Relaxed structures: CuSn with Fe on 3 of 10 Cu sites and In on 5 of 10 Sn sites

The cell and atoms relaxed within their starting symmetry. The learned potential PET-MAD chose the sites of any additives.

The crystal (Cu7Fe3In5Sn5), relaxed in r2SCAN:
20
Lattice="6.5414 0.0128 -0.009 0.0143 7.1174 -0.024 -0.08 -3.585 8.0598" pbc="T T T"
Cu 3.234 3.574 -0.002
Fe 6.544 7.108 -0.021
Sn 0.957 4.723 0.843
Sn 4.25 5.935 0.771
Cu 1.966 0.002 1.611
Fe 5.212 3.555 1.582
Sn 6.198 1.174 2.387
Sn 2.962 2.376 2.404
Cu 3.922 -0.019 3.194
Fe 0.663 3.5 3.19
In 4.911 4.73 4.044
In 1.622 -1.201 4.055
Cu 5.881 0.053 4.791
Cu 2.609 3.513 4.813
In 3.548 1.116 5.621
Sn 0.271 2.443 5.611
Cu 4.497 3.516 6.44
Cu 1.212 0.067 6.461
In 2.191 -2.378 7.219
In 5.466 -1.185 7.181
